Relaxed structures from a DFT study of SiO2 (P3121); α-quartz structure, in shear on (11-20) along [0001]

They can include metastable forms, forms that only their symmetry keeps from distorting, and reference structures, such as a clean host or a free molecule. Many lattices were held, and may come from another functional.

The crystal (6 O and 3 Si atoms), relaxed in r2SCAN with its shear strain held at 1.4% and its other strains free:
9
Lattice="0.0331 4.2717 2.4573 0.0357 -4.2416 2.4573 5.4101 0 0" pbc="T T T"
Si 1.819 2.01 1.165
O 4.294 -0.607 1.655
O 1.224 0.611 1.701
O 2.461 -2.463 2.148
O 2.998 2.537 2.141
Si 5.446 0 2.613
O 4.801 1.155 3.532
O 0.659 -1.143 3.568
Si 3.657 2.293 3.594

The crystal (6 O and 3 Si atoms), relaxed in r2SCAN with its shear strain held at 3.5% and its other strains free:
9
Lattice="0.0757 4.3036 2.4589 0.0963 -4.2242 2.4589 5.4058 0 0" pbc="T T T"
Si 1.839 2.044 1.188
O 4.385 -0.619 1.617
O 1.298 0.629 1.74
O 3.028 2.599 2.138
O 2.499 -2.404 2.158
Si 5.496 0.001 2.613
O 4.816 1.155 3.503
O 0.707 -1.124 3.597
Si 3.725 2.34 3.575

The crystal (6 O and 3 Si atoms), relaxed in r2SCAN with its shear strain held at 7% and its other strains free:
9
Lattice="0.1308 4.3638 2.4642 0.2132 -4.2095 2.4642 5.3868 0 0" pbc="T T T"
Si 1.861 2.118 1.23
O 4.553 -0.678 1.554
O 1.403 0.684 1.808
O 3.065 2.708 2.144
O 2.57 -2.305 2.183
Si 5.567 -0.002 2.614
O 4.794 1.13 3.446
Si 3.823 2.407 3.547
O 0.804 -1.081 3.651

The crystal (6 O and 3 Si atoms), relaxed in r2SCAN with its shear strain held at 10.5% and its other strains free:
9
Lattice="0.2653 4.3447 2.5278 0.2507 -4.2356 2.5278 5.3545 0 0" pbc="T T T"
O 4.863 -0.924 1.392
Si 1.926 2.217 1.381
O 1.462 0.762 1.897
O 2.884 -2.219 2.488
O 2.953 2.843 2.468
Si 5.614 -0.085 2.553
O 4.567 0.913 3.246
Si 3.952 2.344 3.646
O 0.883 -1.07 3.68

The crystal (6 O and 3 Si atoms), relaxed in r2SCAN with its shear strain held at 8.75% and its other strains free:
9
Lattice="0.1632 4.3849 2.474 0.2669 -4.2042 2.474 5.3744 0 0" pbc="T T T"
Si 1.875 2.155 1.259
O 4.643 -0.721 1.523
O 1.451 0.712 1.843
O 2.623 -2.26 2.219
O 3.07 2.762 2.175
Si 5.6 -0.009 2.612
O 4.77 1.104 3.409
Si 3.872 2.429 3.548
O 0.852 -1.063 3.677

The crystal (6 O and 3 Si atoms), relaxed in r2SCAN with its shear strain held at 10.06% and its other strains free:
9
Lattice="0.2006 4.3929 2.4985 0.2938 -4.2059 2.4985 5.3635 0 0" pbc="T T T"
Si 1.892 2.197 1.311
O 4.758 -0.799 1.474
O 1.48 0.747 1.888
O 2.717 -2.22 2.314
O 3.039 2.825 2.272
Si 5.621 -0.029 2.602
O 4.694 1.042 3.347
Si 3.915 2.427 3.58
O 0.88 -1.05 3.699

The crystal (6 O and 3 Si atoms), relaxed in r2SCAN with its shear strain held at 9.63% and its other strains free:
9
Lattice="0.1834 4.3945 2.486 0.2899 -4.2037 2.486 5.368 0 0" pbc="T T T"
Si 1.884 2.18 1.286
O 4.708 -0.761 1.498
O 1.472 0.733 1.868
O 3.059 2.799 2.219
O 2.671 -2.234 2.263
Si 5.616 -0.018 2.609
O 4.735 1.076 3.379
Si 3.899 2.434 3.561
O 0.874 -1.052 3.692

The crystal (6 O and 3 Si atoms), relaxed in PBEsol with its shear strain held at 1.4% and its other strains free:
9
Lattice="0.0335 4.3044 2.4745 0.0358 -4.2687 2.4745 5.4406 0 0" pbc="T T T"
Si 1.83 2.033 1.178
O 4.329 -0.618 1.654
O 1.229 0.624 1.711
O 2.481 -2.476 2.174
O 3.008 2.563 2.166
Si 5.477 0.001 2.623
O 0.665 -1.14 3.591
O 4.818 1.154 3.551
Si 3.678 2.307 3.622

The crystal (6 O and 3 Si atoms), relaxed in PBEsol with its shear strain held at 3.5% and its other strains free:
9
Lattice="0.0742 4.3376 2.4762 0.099 -4.2526 2.4762 5.4361 0 0" pbc="T T T"
Si 1.848 2.07 1.202
O 4.425 -0.635 1.615
O 1.302 0.645 1.751
O 2.521 -2.416 2.185
O 3.037 2.627 2.164
Si 5.527 0.002 2.624
O 4.828 1.15 3.521
O 0.715 -1.12 3.622
Si 3.745 2.354 3.602

The crystal (6 O and 3 Si atoms), relaxed in PBEsol with its shear strain held at 7% and its other strains free:
9
Lattice="0.1267 4.3963 2.4803 0.2197 -4.2377 2.4803 5.416 0 0" pbc="T T T"
Si 1.869 2.145 1.244
O 4.601 -0.7 1.55
O 1.407 0.702 1.821
O 2.592 -2.313 2.207
O 3.075 2.737 2.168
Si 5.598 -0.002 2.624
O 4.796 1.118 3.461
Si 3.842 2.419 3.571
O 0.814 -1.075 3.677

The crystal (6 O and 3 Si atoms), relaxed in PBEsol with its shear strain held at 10.5% and its other strains free:
9
Lattice="0.2631 4.3288 2.5408 0.2565 -4.3048 2.5408 5.3814 0 0" pbc="T T T"
O 4.942 -1.033 1.385
Si 1.933 2.24 1.401
O 1.416 0.78 1.875
O 2.942 -2.273 2.535
Si 0.26 -0.129 2.545
O 2.953 2.825 2.531
O 4.519 0.812 3.224
O 0.93 -1.065 3.696
Si 3.971 2.267 3.676

The crystal (6 O and 3 Si atoms), relaxed in PBEsol with its shear strain held at 8.75% and its other strains free:
9
Lattice="0.1567 4.415 2.4904 0.2763 -4.2352 2.4904 5.4015 0 0" pbc="T T T"
Si 1.88 2.185 1.275
O 4.701 -0.756 1.516
O 1.45 0.734 1.858
O 2.648 -2.267 2.246
O 3.078 2.792 2.201
Si 5.629 -0.014 2.622
O 4.756 1.081 3.418
Si 3.889 2.434 3.572
O 0.864 -1.055 3.705

The crystal (6 O and 3 Si atoms), relaxed in PBEsol with its shear strain held at 10.06% and its other strains free:
9
Lattice="0.233 4.362 2.5372 0.2648 -4.2788 2.5372 5.3917 0 0" pbc="T T T"
O 4.905 -0.965 1.414
Si 1.92 2.236 1.378
O 1.436 0.777 1.893
O 2.874 -2.255 2.477
O 2.978 2.844 2.46
Si 0.253 -0.093 2.571
O 4.568 0.883 3.269
O 0.904 -1.058 3.711
Si 3.952 2.327 3.661

The crystal (6 O and 3 Si atoms), relaxed in PBEsol with its shear strain held at 9.63% and its other strains free:
9
Lattice="0.1807 4.4179 2.506 0.2959 -4.2373 2.506 5.3946 0 0" pbc="T T T"
Si 1.892 2.21 1.308
O 4.776 -0.808 1.486
O 1.469 0.755 1.885
O 2.711 -2.243 2.306
O 3.058 2.831 2.264
Si 5.643 -0.028 2.615
O 4.708 1.039 3.377
Si 3.918 2.43 3.593
O 0.885 -1.047 3.72

The crystal (6 O and 3 Si atoms), relaxed in RPBE with its shear strain held at 1.4% and its other strains free:
9
Lattice="0.0347 4.425 2.5484 0.0367 -4.4034 2.5484 5.5755 0 0" pbc="T T T"
Si 1.875 2.157 1.253
O 4.568 -0.787 1.64
O 1.133 0.775 1.701
O 2.676 -2.536 2.391
O 2.959 2.619 2.386
Si 0.037 -0.007 2.624
O 0.803 -1.06 3.61
O 4.801 1.051 3.562
Si 3.77 2.299 3.768

The crystal (6 O and 3 Si atoms), relaxed in RPBE with its shear strain held at 3.5% and its other strains free:
9
Lattice="0.0816 4.4407 2.5528 0.0968 -4.3942 2.5528 5.5702 0 0" pbc="T T T"
Si 1.897 2.192 1.283
O 4.68 -0.826 1.593
O 1.205 0.788 1.743
O 2.737 -2.479 2.416
O 2.985 2.679 2.405
Si 0.092 -0.021 2.621
O 4.791 1.021 3.518
O 0.848 -1.05 3.643
Si 3.841 2.324 3.755

The crystal (6 O and 3 Si atoms), relaxed in RPBE with its shear strain held at 5.25% and its other strains free:
9
Lattice="0.1275 4.4423 2.5634 0.1401 -4.4026 2.5634 5.564 0 0" pbc="T T T"
Si 1.919 2.234 1.327
O 4.812 -0.914 1.533
O 1.233 0.82 1.763
O 2.841 -2.441 2.493
O 2.969 2.727 2.484
Si 0.136 -0.048 2.599
O 4.73 0.942 3.449
O 0.909 -1.029 3.658
Si 3.904 2.31 3.764

The crystal (6 O and 3 Si atoms), relaxed in RPBE with its shear strain held at 4.37% and its other strains free:
9
Lattice="0.102 4.4452 2.5568 0.1207 -4.395 2.5568 5.5672 0 0" pbc="T T T"
Si 1.907 2.21 1.301
O 4.737 -0.858 1.568
O 1.225 0.8 1.757
O 2.776 -2.458 2.441
O 2.986 2.704 2.43
Si 0.114 -0.03 2.614
O 4.771 0.993 3.492
O 0.874 -1.042 3.654
Si 3.871 2.325 3.755

The crystal (6 O and 3 Si atoms), relaxed in RPBE with its shear strain held at 38.5% and its other strains free:
9
Lattice="1.0924 4.1131 2.3854 0.8702 -4.5796 2.3854 5.1583 0 0" pbc="T T T"
O 5.316 -1.314 0.852
O 1.956 0.658 1.693
Si 2.21 2.288 1.66
Si 0.978 -0.532 2.227
O 3.982 -2.141 2.662
O 3.579 2.558 2.72
O 4.97 0.369 2.956
O 1.693 -1.562 3.256
Si 4.891 1.924 3.443

The crystal (6 O and 3 Si atoms), relaxed in RPBE with its shear strain held at 35% and its other strains free:
9
Lattice="0.9889 4.1249 2.4024 0.7952 -4.601 2.4024 5.1528 0 0" pbc="T T T"
O 5.281 -1.356 0.899
Si 2.154 2.289 1.647
O 1.84 0.673 1.683
Si 0.879 -0.517 2.245
O 3.881 -2.213 2.679
O 3.472 2.572 2.732
O 4.842 0.361 2.958
O 1.625 -1.497 3.305
Si 4.763 1.909 3.474

The crystal (6 O and 3 Si atoms), relaxed in RPBE with its shear strain held at 33.25% and its other strains free:
9
Lattice="0.9435 4.133 2.4221 0.7515 -4.5865 2.4221 5.15 0 0" pbc="T T T"
O 5.255 -1.355 0.94
Si 2.14 2.288 1.636
O 1.795 0.683 1.707
Si 0.828 -0.498 2.271
O 3.815 -2.24 2.687
O 3.425 2.594 2.732
O 4.781 0.376 2.971
O 1.583 -1.451 3.355
Si 4.702 1.921 3.501

The crystal (6 O and 3 Si atoms), relaxed in RPBE with its shear strain held at 32.37% and its other strains free:
9
Lattice="0.9268 4.1448 2.4483 0.7233 -4.5386 2.4483 5.1484 0 0" pbc="T T T"
O 5.229 -1.312 0.985
Si 2.15 2.282 1.62
O 1.799 0.689 1.762
Si 0.795 -0.469 2.311
O 3.763 -2.225 2.689
O 3.405 2.631 2.725
O 4.758 0.422 3.004
O 1.546 -1.418 3.411
Si 4.676 1.97 3.527

The crystal (6 O and 3 Si atoms), relaxed in RPBE with its shear strain held at 31.5% and its other strains free:
9
Lattice="0.8135 4.2572 2.5548 0.7923 -4.2782 2.5548 5.1125 0 0" pbc="T T T"
O 5.216 -1.141 1.273
Si 2.145 2.29 1.554
O 1.936 0.728 1.987
Si 5.91 -0.291 2.546
O 3.39 -2.091 2.572
O 3.36 2.845 2.572
O 4.769 0.716 3.12
Si 4.581 2.277 3.571
O 1.492 -1.16 3.799
